Relaxed point defects in Zn6VP3O16 (P1)

Each is one defect in a periodic cell, named by the atoms that it adds and removes. Nearby atoms may have rearranged, and its site needn't be the most stable one. Unless it was free, the lattice is the bulk crystal's, which may come from another functional.

O in place of one Zn atom (O49P9V3Zn17, charge +2, atomic moments summing to 1.8 μB), loosely relaxed in r2SCAN:
78
Lattice="-5.3471 -8.2924 0.0195 2.5834 -6.0055 7.6155 -8.0379 2.3235 7.6209" pbc="T T T"
O -2.982 -4.607 1.586
O -4.656 -8.827 1.722
Zn -4.793 -3.994 1.835
O -2.344 0.036 2.319
O -5.883 -5.441 2.537
O -1.609 -1.243 2.614
P -5.364 -9.357 2.99
V -2.18 -5.364 2.961
O 0.408 -2.517 3.223
O -2.892 -6.934 3.3
O -4.782 -2.647 3.29
O -7.781 -7.453 3.402
O -5.183 -0.295 4.058
O -5.236 -8.482 4.176
O -7.908 -4.615 4.212
O -2.454 -4.385 4.287
Zn -3.597 -11.201 4.817
Zn -4.098 -7.072 4.84
Zn -3.585 -2.978 4.869
O -2.717 -9.607 5.322
O 0.143 -5.609 5.32
O -2.611 -1.446 5.421
O -5.143 -5.608 5.455
O -10.574 -5.666 5.578
Zn -4.872 0.772 5.563
O -4.952 -11.558 6.203
O -2.946 -7.421 6.412
O -10.034 -3.369 6.382
O -4.829 -3.342 6.386
O -8.443 -7.54 6.486
P -0.088 -4.702 6.528
P -7.645 -0.545 6.536
P -2.381 -8.861 6.592
P -7.732 -8.92 6.682
P -5.398 -4.769 6.68
P -10.7 -4.728 6.759
O -6.134 -0.361 6.856
O -0.918 -8.775 6.96
O -1.519 -4.599 7.004
O -6.288 -8.696 7.088
O -6.849 -4.635 7.093
Zn -5.04 -10.081 7.51
Zn -10.273 -1.755 7.486
Zn -8.06 -5.989 7.645
O 0.818 -5.288 7.624
Zn -4.996 -1.824 7.601
Zn -2.719 -5.915 7.658
O -3.167 -9.526 7.798
O -8.372 -1.111 7.802
O -8.473 -9.6 7.895
O -4.596 -5.34 7.917
O -9.898 -5.331 7.976
O -5.782 -10.916 9.173
O -2.115 -6.777 9.261
O -7.283 -6.643 9.348
O -5.788 -2.269 9.275
Zn -7.565 -10.143 9.545
Zn -7.604 -1.704 9.525
Zn -10.715 -6.041 9.648
Zn -5.439 -6.022 9.583
O -9.522 -7.475 10.088
O -4.267 -7.465 10.138
O -8.577 -3.192 10.186
O -3.336 -3.238 10.194
V -4.909 -11.568 10.528
P -8.084 -7.272 10.544
P -2.801 -7.268 10.549
V -4.952 -3.05 10.632
O -7.42 -8.662 10.831
O -5.668 -4.625 10.918
O -7.935 -6.425 11.785
O -10.566 -10.363 11.99
Zn -7.002 -4.881 12.346
Zn -6.262 -9.023 12.432
O -5.313 -7.445 12.972
O -5.653 -5.136 13.881
O -9.535 -10.489 14.851
Zn -10.78 -11.894 15.142

O in place of one Zn atom (O49P9V3Zn17, charge -2), loosely relaxed in r2SCAN:
78
Lattice="-5.3471 -8.2924 0.0195 2.5834 -6.0055 7.6155 -8.0379 2.3235 7.6209" pbc="T T T"
O -3.13 -4.756 1.567
O -4.668 -8.907 1.707
Zn -4.933 -4.087 1.927
O -5.877 -5.621 2.549
O -1.611 -0.65 2.477
O -1.419 -2.165 2.782
V -2.255 -5.435 2.932
P -5.451 -9.531 2.958
O 0.877 -2.539 3.09
O -4.768 -2.628 3.22
O -2.913 -7.022 3.298
O -8.299 -6.765 3.443
O -2.577 -4.445 4.238
O -7.671 -4.238 4.239
O -5.308 -0.407 4.208
O -5.144 -8.795 4.257
Zn -3.573 -11.168 4.788
Zn -9.597 -7.215 4.752
Zn -4.225 -7.21 4.784
Zn -3.59 -2.93 4.782
O 0.139 -5.549 5.312
O -2.501 -9.726 5.416
O -2.647 -1.412 5.418
O -5.128 -5.679 5.488
O -10.464 -5.641 5.5
O -4.977 -11.497 6.147
O -8.407 -7.476 6.431
O -2.964 -7.464 6.377
O -10.116 -3.352 6.381
O -4.808 -3.37 6.352
P -0.11 -4.66 6.526
P -2.344 -8.864 6.642
P -7.728 -0.513 6.647
P -7.754 -8.867 6.661
P -10.724 -4.767 6.695
P -5.366 -4.796 6.683
O -1.586 -4.546 6.896
O -6.261 -0.406 7.029
O -6.306 -8.668 7.064
O -0.904 -8.694 7.089
O -6.819 -4.651 7.102
Zn -5.049 -10.073 7.497
Zn -5.035 -1.798 7.524
Zn -8.096 -5.962 7.635
Zn -10.331 -1.779 7.569
Zn -2.935 -14.153 7.738
Zn -2.629 -5.93 7.674
O 0.704 -5.091 7.734
O -3.171 -9.509 7.822
O -8.517 -9.518 7.88
O -9.934 -5.328 7.946
O -4.568 -5.337 7.925
O -8.48 -1.176 7.86
O -5.78 -10.633 9.19
O -5.781 -2.413 9.206
O -7.281 -6.584 9.34
O -2.128 -6.594 9.369
Zn -7.566 -10.053 9.541
Zn -10.835 -6.121 9.578
Zn -5.391 -6.063 9.607
Zn -7.574 -1.698 9.555
O -9.515 -7.419 10.043
O -8.662 -3.175 10.097
O -4.31 -7.513 10.179
O -3.294 -3.199 10.176
P -8.105 -7.177 10.545
P -2.845 -7.229 10.544
V -4.936 -11.369 10.592
V -4.926 -3.079 10.596
O -7.473 -8.567 10.868
O -5.623 -4.651 10.956
O -7.989 -6.278 11.747
O -10.528 -10.357 11.92
Zn -6.952 -4.808 12.441
Zn -6.289 -8.941 12.459
O -5.454 -7.322 13.026
O -5.741 -5.101 14.048
O -9.581 -10.618 14.732

O in place of one Zn atom (O49P9V3Zn17, charge +1, atomic moments summing to 0.9 μB), loosely relaxed in r2SCAN:
78
Lattice="-5.3471 -8.2924 0.0195 2.5834 -6.0055 7.6155 -8.0379 2.3235 7.6209" pbc="T T T"
O -2.999 -4.61 1.565
O -4.659 -8.828 1.727
Zn -4.804 -3.98 1.838
O -2.358 0.033 2.334
O -5.873 -5.447 2.536
O -1.609 -1.25 2.641
V -2.178 -5.356 2.936
P -5.372 -9.355 2.993
O 0.414 -2.514 3.221
O -2.891 -6.923 3.287
O -4.791 -2.651 3.287
O -7.808 -7.441 3.418
O -5.212 -0.321 4.07
O -5.229 -8.482 4.182
O -7.9 -4.639 4.212
O -2.449 -4.358 4.247
Zn -3.625 -11.223 4.827
Zn -4.088 -7.072 4.833
Zn -3.592 -2.973 4.857
O -2.715 -9.632 5.32
O 0.092 -5.594 5.322
O -5.13 -5.606 5.45
O -2.611 -1.451 5.433
Zn -4.858 0.764 5.532
O -10.554 -5.671 5.568
O -4.979 -11.549 6.19
O -2.954 -7.439 6.411
O -10.017 -3.378 6.372
O -4.824 -3.344 6.386
O -8.443 -7.545 6.493
P -0.082 -4.717 6.549
P -7.64 -0.532 6.537
P -2.39 -8.877 6.588
P -7.732 -8.924 6.691
P -5.381 -4.776 6.682
P -10.691 -4.736 6.75
O -6.128 -0.359 6.868
O -0.927 -8.789 6.959
O -1.516 -4.59 7.038
O -6.289 -8.702 7.097
O -6.835 -4.645 7.092
Zn -2.786 -14.192 7.531
Zn -5.05 -10.106 7.511
Zn -10.267 -1.76 7.476
Zn -4.998 -1.825 7.595
Zn -8.054 -5.994 7.651
Zn -2.677 -5.929 7.667
O 0.83 -5.183 7.689
O -3.175 -9.541 7.793
O -8.377 -1.096 7.802
O -8.475 -9.603 7.903
O -4.58 -5.352 7.911
O -9.891 -5.337 7.97
O -5.785 -10.908 9.183
O -2.087 -6.771 9.275
O -7.274 -6.644 9.348
O -5.79 -2.265 9.27
Zn -7.605 -1.687 9.521
Zn -7.561 -10.147 9.553
Zn -10.722 -6.044 9.645
Zn -5.421 -6.034 9.591
O -9.511 -7.469 10.079
O -4.285 -7.482 10.147
O -8.59 -3.187 10.126
O -3.34 -3.24 10.196
V -4.9 -11.586 10.52
P -8.076 -7.265 10.55
P -2.82 -7.266 10.531
V -4.957 -3.051 10.627
O -7.421 -8.663 10.838
O -5.685 -4.617 10.909
O -7.924 -6.416 11.786
O -10.561 -10.357 11.981
Zn -6.229 -9.03 12.417
Zn -7.033 -4.829 12.361
O -5.3 -7.454 12.988
O -5.632 -5.125 13.878
O -9.525 -10.498 14.836

O in place of one Zn atom (O49P9V3Zn17, charge -1, atomic moments summing to 0.9 μB), loosely relaxed in r2SCAN:
78
Lattice="-5.3471 -8.2924 0.0195 2.5834 -6.0055 7.6155 -8.0379 2.3235 7.6209" pbc="T T T"
O -3.107 -4.695 1.571
O -4.593 -8.918 1.727
Zn -4.941 -4.094 1.914
O -1.995 -0.488 2.164
O -5.863 -5.634 2.559
O -1.408 -1.663 2.581
V -2.246 -5.372 2.943
P -5.22 -9.556 2.983
O -4.816 -2.657 3.244
O 0.713 -2.66 3.191
O -2.945 -6.943 3.32
O -8.24 -6.863 3.475
O -5.176 -8.694 4.19
O -7.699 -4.304 4.244
O -2.504 -4.325 4.216
O -5.298 -0.455 4.268
Zn -9.588 -7.233 4.763
Zn -4.216 -7.129 4.823
Zn -3.652 -2.914 4.817
Zn -3.517 -11.282 4.896
O 0.154 -5.565 5.301
O -2.626 -9.676 5.363
O -2.601 -1.439 5.407
O -10.457 -5.662 5.488
O -5.143 -5.623 5.499
O -5.005 -11.516 6.145
O -10.081 -3.353 6.346
O -8.373 -7.497 6.418
O -3.003 -7.457 6.403
O -4.806 -3.343 6.398
P -0.099 -4.692 6.524
P -7.718 -8.885 6.65
P -2.392 -8.869 6.619
P -10.679 -4.764 6.672
P -5.377 -4.764 6.715
P -7.737 -0.507 6.684
O -1.56 -4.605 6.93
O -6.268 -8.69 7.047
O -0.936 -8.73 7.017
O -6.828 -4.614 7.134
O -6.283 -0.386 7.103
Zn -5.057 -10.113 7.53
Zn -10.352 -1.794 7.519
Zn -5.014 -1.749 7.533
Zn -8.05 -5.991 7.612
Zn -2.864 -14.144 7.663
Zn -2.656 -5.938 7.706
O 0.769 -5.095 7.712
O -3.177 -9.544 7.808
O -8.487 -9.529 7.87
O -9.881 -5.319 7.92
O -4.587 -5.342 7.944
O -8.521 -1.129 7.909
O -5.785 -10.725 9.197
O -5.744 -2.388 9.221
O -7.293 -6.612 9.337
O -2.233 -6.613 9.406
Zn -7.557 -10.101 9.526
Zn -7.556 -1.819 9.478
Zn -5.407 -6.085 9.617
Zn -10.725 -5.983 9.586
O -9.542 -7.405 10.064
O -8.662 -3.218 10.106
O -3.28 -3.264 10.161
O -4.386 -7.537 10.29
P -8.111 -7.21 10.542
V -4.923 -11.432 10.604
P -2.908 -7.258 10.6
V -4.897 -3.105 10.598
O -7.496 -8.611 10.848
O -5.638 -4.651 10.95
O -7.966 -6.33 11.756
O -10.459 -10.375 11.93
Zn -6.247 -8.926 12.406
Zn -6.97 -4.836 12.432
O -5.437 -7.346 13.083
O -5.747 -5.099 14.051
O -9.529 -10.595 14.744

O in place of one V atom (O49P9V2Zn18, charge +1), loosely relaxed in r2SCAN:
78
Lattice="-5.3471 -8.2924 0.0195 2.5834 -6.0055 7.6155 -8.0379 2.3235 7.6209" pbc="T T T"
O -4.504 -8.821 1.743
O -2.997 -4.338 1.669
Zn -4.879 -4.191 1.938
O -1.392 -1.338 2.463
O -5.943 -5.601 2.563
P -5.315 -9.415 2.945
O -2.087 -5.11 3.037
O 0.63 -2.534 3.245
O -8.321 -6.94 3.335
O -2.955 -6.817 3.318
O -4.782 -2.704 3.257
O -2.129 -4.35 4.112
O -5.16 -8.554 4.181
O -5.236 -0.437 4.171
O -7.804 -4.372 4.306
Zn -9.613 -7.218 4.815
Zn -4.103 -7.114 4.802
Zn -3.643 -2.987 4.815
Zn -3.611 -11.267 4.88
O -2.597 -9.757 5.421
O 0.228 -5.65 5.427
O -2.556 -1.541 5.374
O -5.045 -5.621 5.47
O -8.329 -7.549 6.332
O -4.858 -11.663 6.377
O -2.952 -7.518 6.413
O -4.765 -3.378 6.408
P -7.709 -8.951 6.606
P -0.077 -4.802 6.638
P -7.679 -0.562 6.62
P -2.366 -8.94 6.659
P -10.702 -4.767 6.656
P -5.352 -4.798 6.702
O -6.269 -8.755 7.039
O -1.547 -4.684 7.003
O -6.221 -0.434 7.002
O -0.907 -8.786 7.081
O -6.809 -4.682 7.081
Zn -10.292 -1.839 7.533
Zn -5.022 -10.1 7.573
Zn -8.038 -6.057 7.578
Zn -5.038 -1.816 7.593
Zn -2.79 -14.239 7.662
Zn -2.74 -6.018 7.686
O -8.509 -9.548 7.827
O -8.451 -1.214 7.839
O -3.145 -9.572 7.876
O -4.578 -5.384 7.941
O 0.688 -5.363 7.898
O -9.86 -5.332 7.866
O -5.816 -10.677 9.244
O -5.904 -2.409 9.244
O -7.299 -6.597 9.34
O -1.954 -6.703 9.362
Zn -7.628 -10.056 9.509
Zn -5.424 -6.078 9.631
Zn -0.124 -6.047 9.601
Zn -10.695 -5.797 9.586
Zn -7.627 -1.609 9.551
O -9.581 -7.311 10.048
O -4.213 -7.492 10.053
O -3.366 -3.22 10.094
O -8.907 -3.066 10.213
P -8.148 -7.178 10.536
V -4.987 -11.401 10.618
P -2.798 -7.297 10.556
V -4.974 -3.091 10.597
O -7.551 -8.593 10.834
O -5.642 -4.67 10.956
O -7.994 -6.326 11.768
O -10.543 -10.371 11.925
Zn -6.338 -8.92 12.405
Zn -6.922 -4.914 12.451
O -5.409 -7.365 12.993
O -7.913 -11.647 13.064
O -7.538 -9.355 13.945
O -5.704 -5.148 14.039
O -9.546 -10.597 14.756

O in place of one V atom (O49P9V2Zn18, charge -1), loosely relaxed in r2SCAN:
78
Lattice="-5.3471 -8.2924 0.0195 2.5834 -6.0055 7.6155 -8.0379 2.3235 7.6209" pbc="T T T"
Zn -0.004 -0.052 0.056
O -3.261 -5.449 1.366
O -4.442 -8.558 1.805
Zn -4.728 -4.45 1.909
O -1.259 -1.291 2.453
O -6.067 -5.562 2.693
P -5.188 -9.292 2.96
O -4.648 -2.825 3.175
O 0.81 -2.408 3.166
O -8.394 -6.941 3.329
O -1.893 -4.999 3.334
O -2.422 -6.817 3.752
O -5.148 -0.628 4.224
O -5.1 -8.517 4.25
O -7.98 -4.307 4.304
O -1.848 -4.093 4.343
Zn -9.641 -7.302 4.799
Zn -3.909 -7.13 4.846
Zn -3.518 -3.081 4.812
Zn -3.585 -11.214 4.887
O -2.561 -1.502 5.363
O -2.569 -9.74 5.503
O -4.937 -5.649 5.483
O 0.256 -5.633 5.533
O -8.341 -7.519 6.318
O -4.839 -11.623 6.405
P -10.798 -4.82 6.444
O -4.726 -3.399 6.387
P -7.745 -8.927 6.604
O -2.944 -7.554 6.586
P -7.831 -0.659 6.644
P -5.301 -4.83 6.693
P -0.034 -4.76 6.718
P -2.329 -8.97 6.78
O -6.766 -4.729 7.028
O -6.323 -8.754 7.102
O -1.495 -4.658 7.128
O -6.376 -0.482 7.052
O -0.879 -8.857 7.2
Zn -5.119 -1.839 7.515
Zn -5.018 -10.056 7.618
Zn -8.115 -5.993 7.572
Zn -2.692 -6.01 7.749
O -9.942 -5.308 7.669
Zn -10.431 -2.099 7.684
O -8.603 -9.526 7.784
O -8.577 -1.355 7.847
O -3.144 -9.637 7.951
O -4.547 -5.377 7.968
O 0.757 -5.296 7.969
O -5.902 -10.669 9.229
O -5.972 -2.462 9.171
O -7.275 -6.526 9.297
O -1.877 -6.725 9.409
Zn -7.717 -10.046 9.455
Zn -10.748 -5.05 9.535
Zn -0.037 -6.043 9.645
Zn -7.657 -1.53 9.564
Zn -5.39 -6.133 9.652
O -9.636 -6.941 9.944
O -3.43 -3.236 10
O -4.137 -7.542 10.057
P -8.234 -7.058 10.449
V -5.031 -3.109 10.523
O -8.681 -2.94 10.479
V -5.111 -11.362 10.647
P -2.705 -7.419 10.555
O -7.752 -8.546 10.698
O -5.644 -4.693 10.972
O -10.596 -10.327 11.8
O -7.912 -6.373 11.757
Zn -6.572 -8.833 12.287
Zn -7.001 -4.874 12.443
O -7.947 -11.704 12.86
O -5.461 -7.444 12.992
O -7.75 -9.373 13.739
O -5.865 -5.247 14.091
O -9.672 -10.781 14.451

O in place of one V atom (O49P9V2Zn18, charge -3), loosely relaxed in r2SCAN:
78
Lattice="-5.3471 -8.2924 0.0195 2.5834 -6.0055 7.6155 -8.0379 2.3235 7.6209" pbc="T T T"
O -4.557 -8.957 1.66
O -2.963 -4.717 1.724
Zn -4.777 -4.152 2.07
O -1.463 -1.385 2.389
O -5.918 -5.594 2.587
P -5.374 -9.504 2.884
O -2.229 -4.422 2.993
O -4.738 -2.563 3.238
O 0.549 -2.64 3.194
O -8.287 -6.938 3.317
O -2.561 -7.304 3.541
O -3.168 -4.687 4.047
O -5.19 -8.607 4.078
O -5.237 -0.292 4.117
O -7.804 -4.354 4.286
Zn -4.043 -7.012 4.614
Zn -3.64 -11.271 4.806
Zn -3.573 -3.003 4.844
Zn -9.557 -7.145 4.897
O -0.056 -5.625 5.363
O -2.439 -1.602 5.356
O -2.656 -9.81 5.525
O -5.17 -5.734 5.519
O -10.484 -5.59 5.523
O -4.902 -11.676 6.331
O -8.286 -7.604 6.271
O -4.782 -3.401 6.366
O -2.983 -7.55 6.488
O -10.083 -3.333 6.473
P -7.63 -8.936 6.555
P -0.181 -4.791 6.598
P -7.598 -0.57 6.64
P -2.363 -8.951 6.725
P -5.409 -4.805 6.677
P -10.692 -4.753 6.76
O -6.179 -8.761 6.981
O -6.859 -4.588 7.015
O -6.119 -0.446 6.996
O -0.901 -8.815 7.094
O -1.605 -4.608 7.11
Zn -4.961 -10.104 7.536
Zn -2.829 -6 7.644
Zn -4.926 -1.801 7.568
Zn -10.198 -1.741 7.699
O -8.389 -9.602 7.784
O 0.665 -5.399 7.789
O -4.654 -5.346 7.948
O -8.335 -1.23 7.893
O -3.112 -9.589 7.967
O -9.915 -5.354 7.967
Zn -8.041 -4.923 8.463
O -5.752 -10.674 9.216
O -7.279 -6.626 9.307
O -1.961 -6.597 9.32
O -5.613 -2.325 9.275
Zn -7.562 -9.991 9.503
Zn -0.103 -6.012 9.54
Zn -7.54 -1.931 9.595
Zn -10.733 -6.073 9.666
Zn -5.468 -6.042 9.698
O -8.109 -3.681 9.865
O -9.484 -7.575 9.986
O -4.191 -7.426 10.024
O -3.139 -3.158 10.263
P -8.102 -7.229 10.516
P -2.784 -7.188 10.531
V -4.964 -11.396 10.612
V -4.802 -3.069 10.665
O -7.376 -8.577 10.867
O -5.374 -4.63 10.935
Zn -8.815 -4.398 11.513
O -8.026 -6.297 11.69
O -10.509 -10.362 12.011
Zn -6.331 -8.928 12.523
O -5.254 -7.48 13.066
O -5.625 -5.21 14.032
O -9.559 -10.582 14.796
Zn -5.476 -3.69 15.133

O in place of one V atom (O49P9V2Zn18, charge -2, atomic moments summing to 0.9 μB), loosely relaxed in r2SCAN:
78
Lattice="-5.3471 -8.2924 0.0195 2.5834 -6.0055 7.6155 -8.0379 2.3235 7.6209" pbc="T T T"
O -4.546 -8.904 1.706
O -2.98 -4.627 1.678
Zn -4.863 -4.173 2.001
O -1.444 -1.396 2.395
O -5.924 -5.617 2.605
O -2.192 -4.201 2.807
P -5.36 -9.519 2.896
O 0.573 -2.653 3.172
O -4.708 -2.647 3.24
O -8.309 -6.939 3.321
O -2.619 -7.161 3.599
O -2.819 -4.566 3.937
O -5.205 -8.67 4.131
O -5.175 -0.383 4.143
O -7.829 -4.356 4.286
Zn -3.63 -11.311 4.794
Zn -4.116 -7.178 4.756
Zn -9.577 -7.153 4.906
Zn -3.588 -2.962 4.857
O -0.024 -5.657 5.389
O -2.399 -1.617 5.39
O -2.668 -9.799 5.465
O -5.1 -5.681 5.485
O -10.516 -5.622 5.558
O -4.908 -11.691 6.319
O -8.298 -7.602 6.263
O -4.71 -3.409 6.39
O -10.103 -3.324 6.418
O -3.023 -7.575 6.499
P -7.636 -8.922 6.571
P -0.171 -4.807 6.612
P -7.601 -0.562 6.635
P -2.39 -8.98 6.696
P -5.367 -4.807 6.685
P -10.706 -4.735 6.758
O -6.188 -8.725 7.011
O -6.813 -4.578 7.041
O -6.123 -0.464 6.996
O -0.935 -8.816 7.077
O -1.603 -4.635 7.104
Zn -5.021 -10.128 7.517
Zn -4.914 -1.795 7.583
Zn -10.191 -1.716 7.575
Zn -2.788 -6.03 7.674
O -8.387 -9.579 7.811
O 0.676 -5.387 7.813
O -3.141 -9.648 7.913
O -4.621 -5.396 7.938
O -8.342 -1.249 7.875
O -9.919 -5.28 7.991
Zn -8.04 -4.865 8.48
O -5.763 -10.683 9.222
O -1.93 -6.667 9.336
O -7.305 -6.579 9.328
O -5.631 -2.383 9.254
Zn -7.58 -10.026 9.526
Zn -0.086 -6.017 9.565
Zn -7.521 -1.916 9.574
Zn -5.444 -6.121 9.662
Zn -10.744 -5.956 9.69
O -8.221 -3.627 9.895
O -9.54 -7.474 10.006
O -4.165 -7.49 10.049
O -3.154 -3.2 10.269
P -2.753 -7.253 10.544
P -8.14 -7.189 10.521
V -4.978 -11.402 10.62
V -4.822 -3.122 10.651
O -7.438 -8.554 10.849
O -5.403 -4.687 10.889
Zn -8.772 -4.416 11.582
O -8.05 -6.286 11.72
O -10.551 -10.434 12.003
Zn -6.336 -8.896 12.477
O -5.273 -7.451 13.047
O -5.621 -5.194 14.058
O -9.565 -10.543 14.815
Zn -5.458 -3.672 15.15

O in place of one P atom (O49P8V3Zn18, charge +1), loosely relaxed in r2SCAN:
78
Lattice="-5.3471 -8.2924 0.0195 2.5834 -6.0055 7.6155 -8.0379 2.3235 7.6209" pbc="T T T"
O -3.05 -4.723 1.566
O -4.581 -8.848 1.736
O -1.487 -1.364 2.434
O -5.918 -5.585 2.477
P -5.408 -9.465 2.923
V -2.171 -5.359 2.952
O -4.787 -2.781 3.093
O 0.565 -2.573 3.196
O -8.293 -6.868 3.275
O -2.877 -6.919 3.33
O -5.27 -8.62 4.169
O -7.673 -4.313 4.235
O -2.381 -4.268 4.23
O -4.93 -0.613 4.235
Zn -9.584 -7.198 4.717
Zn -3.985 -3.45 4.743
Zn -3.669 -11.231 4.834
Zn -4.201 -7.166 4.772
O -2.683 -9.672 5.305
O 0.132 -5.583 5.437
O -4.937 -5.481 5.416
O -10.353 -5.668 5.485
O -7.172 -8.434 6.074
O -4.958 -11.57 6.322
O -8.288 -7.659 6.413
O -3.001 -7.454 6.363
O -9.99 -3.407 6.426
O -4.95 -3.308 6.423
P -2.447 -8.895 6.574
P -0.117 -4.721 6.647
P -7.72 -0.486 6.607
P -10.607 -4.815 6.708
P -5.401 -4.789 6.701
O -2.391 -1.896 6.796
O -6.129 -8.169 6.938
O -1.01 -8.806 7.049
O -6.87 -4.817 7.016
O -6.263 -0.284 7.007
O -1.551 -4.636 7.13
Zn -5.27 -9.961 7.416
Zn -10.321 -1.791 7.505
Zn -5.103 -1.69 7.504
Zn -2.771 -14.208 7.626
O -3.312 -9.521 7.738
Zn -8.031 -6.151 7.735
Zn -2.759 -6.011 7.66
O -8.488 -9.742 7.841
O -8.475 -1.15 7.82
O -9.849 -5.45 7.936
O -4.612 -5.35 7.93
O 0.736 -5.249 7.869
O -5.806 -10.549 9.185
O -5.772 -2.308 9.222
Zn -2.316 -10.18 9.287
O -1.943 -6.662 9.348
O -7.233 -6.65 9.439
Zn -0.104 -5.984 9.527
Zn -7.594 -1.695 9.499
Zn -10.734 -6.043 9.648
Zn -7.61 -10.087 9.667
Zn -5.4 -6.008 9.677
O -9.499 -7.461 10.042
O -8.596 -3.202 10.116
O -4.17 -7.362 10.175
O -3.321 -3.259 10.22
V -4.944 -11.331 10.526
P -2.708 -7.319 10.552
P -8.109 -7.232 10.615
V -4.961 -3.038 10.612
O -7.493 -8.627 10.956
O -5.695 -4.588 10.96
O -8.032 -6.338 11.821
O -10.549 -10.326 11.945
Zn -7.027 -4.826 12.41
Zn -6.239 -8.951 12.503
O -5.357 -7.332 12.99
O -5.778 -5.097 13.989
O -9.47 -10.634 14.725

O in place of one P atom (O49P8V3Zn18, charge -1, atomic moments summing to 1.7 μB), loosely relaxed in r2SCAN:
78
Lattice="-5.3471 -8.2924 0.0195 2.5834 -6.0055 7.6155 -8.0379 2.3235 7.6209" pbc="T T T"
O -2.882 -4.616 1.668
Zn -4.739 -4.152 1.867
Zn -2.594 0.061 2.119
O -5.925 -5.485 2.549
O -1.526 -1.416 2.837
V -2.145 -5.481 3.069
O -4.72 -2.678 3.233
O -2.989 -7.043 3.272
O -8.363 -6.794 3.347
O 0.259 -3.331 3.536
O -5.895 -9.356 3.729
O -5.837 -8.024 3.929
O -5.2 -0.35 4.053
O -7.702 -4.303 4.382
O -2.498 -4.572 4.46
Zn -4.196 -7.184 4.777
Zn -3.566 -3.062 4.823
Zn -3.708 -11.431 4.888
Zn -9.62 -7.172 4.851
O -2.991 -9.693 5.343
O -2.744 -1.412 5.348
O -5.16 -5.686 5.493
O -10.456 -5.602 5.507
O 0.152 -5.707 5.627
O -8.297 -7.465 6.376
O -2.97 -7.498 6.379
O -4.783 -3.396 6.387
O -10.09 -3.336 6.413
P -7.65 -0.506 6.387
O -4.719 -11.743 6.58
P -2.444 -8.96 6.56
P -7.725 -8.898 6.586
P -5.354 -4.816 6.706
P -10.685 -4.748 6.734
O -6.164 -0.442 6.713
O -0.958 -8.958 6.796
O -6.24 -8.809 6.89
P 0.013 -4.852 6.851
O -6.781 -4.664 7.183
O -1.407 -4.653 7.348
Zn -5.025 -1.779 7.479
Zn -5.005 -10.092 7.596
Zn -10.211 -1.752 7.588
Zn -8.068 -5.985 7.678
Zn -2.681 -6.037 7.657
O -8.383 -1.073 7.668
Zn -7.912 2.2 7.653
O -8.474 -9.513 7.819
O -3.128 -9.546 7.851
O -4.52 -5.386 7.913
O 0.848 -5.48 8.03
O -9.874 -5.317 7.951
O -12.397 -7.041 9.055
O -5.8 -2.021 9.232
O -5.788 -10.526 9.305
O -7.209 -6.707 9.317
O -1.797 -6.738 9.311
Zn -7.281 -0.609 9.341
Zn -7.644 -10.049 9.514
Zn -10.848 -6.152 9.596
Zn -5.372 -6.046 9.619
O -4.105 -7.44 9.93
O -9.481 -7.458 10
O -3.392 -3.204 10.045
P -2.701 -7.275 10.484
P -8.083 -7.235 10.521
O -8.583 -3.445 10.455
V -5.004 -2.95 10.5
V -4.945 -11.285 10.653
O -5.733 -4.533 10.759
O -7.49 -8.637 10.883
O -7.971 -6.321 11.708
O -10.44 -10.375 11.951
Zn -7.02 -4.742 12.237
Zn -6.368 -8.958 12.479
O -5.398 -7.364 12.804
O -5.62 -5.086 13.745
O -9.543 -10.591 14.783

O in place of one P atom (O49P8V3Zn18, charge -3), loosely relaxed in r2SCAN:
78
Lattice="-5.3471 -8.2924 0.0195 2.5834 -6.0055 7.6155 -8.0379 2.3235 7.6209" pbc="T T T"
O -4.388 -8.861 1.653
O -3.073 -4.574 1.811
Zn -4.922 -4.072 2.121
O -1.269 -1.394 2.214
O -5.988 -5.603 2.59
P -5.236 -9.436 2.827
Zn -2.846 -0.526 2.792
V -2.17 -5.246 3.203
O 0.732 -2.521 3.194
O -8.444 -6.946 3.289
O -5.089 -2.623 3.368
O -2.725 -6.846 3.453
O -5.208 -8.539 4.019
O -7.88 -4.404 4.246
O -2.405 -4.194 4.499
Zn -9.866 -7.117 4.719
O -2.992 -1.327 4.661
Zn -3.623 -11.199 4.92
O -7.633 -8.605 5.395
O -2.622 -9.678 5.454
Zn -4.622 -7.507 5.516
O -4.82 -5.609 5.471
O 0.201 -5.551 5.486
Zn -2.904 -2.969 5.918
O -8.629 -7.756 6.132
O -4.946 -11.496 6.365
O -5.007 -3.335 6.363
O -2.823 -7.48 6.531
P -7.727 -0.59 6.6
P -2.283 -8.919 6.724
P -5.31 -4.806 6.661
P -10.761 -4.749 6.737
P -0.043 -4.674 6.709
O -0.805 -8.813 7.038
O -6.263 -0.415 6.951
O -5.631 -8.092 7.068
O -6.751 -5.099 7.051
O -1.529 -4.563 7.095
Zn -7.236 -7.039 7.291
Zn -4.861 -1.621 7.438
O -2.997 -1.882 7.549
Zn -5.09 -9.792 7.593
Zn -2.828 -14.243 7.668
Zn -10.303 -1.873 7.726
Zn -2.655 -5.976 7.78
O -3.045 -9.594 7.913
O -9.971 -5.337 7.902
O 0.759 -5.19 7.907
O -8.437 -1.223 7.858
O -4.461 -5.209 7.956
O -5.794 -10.658 9.173
O -5.673 -2.257 9.192
Zn -7.685 -10.198 9.319
O -7.305 -6.724 9.284
O -1.997 -6.75 9.452
Zn -5.517 -5.931 9.506
Zn -7.487 -1.676 9.517
Zn -10.591 -5.823 9.66
O -4.394 -7.425 9.892
O -9.567 -7.418 10.083
O -3.315 -3.258 10.309
O -8.589 -3.005 10.288
P -8.114 -7.286 10.494
V -5.042 -11.442 10.558
P -3.034 -7.269 10.555
V -4.959 -3.031 10.601
O -7.565 -8.725 10.779
O -5.775 -4.566 10.882
O -7.889 -6.412 11.709
O -3.069 -6.226 11.654
O -10.607 -10.331 11.94
Zn -6.445 -9.004 12.434
Zn -7.027 -4.84 12.414
O -5.457 -7.447 13.015
O -8.032 -11.559 13.08
O -7.581 -9.326 14.028
O -5.772 -5.181 13.999
O -9.641 -10.538 14.74
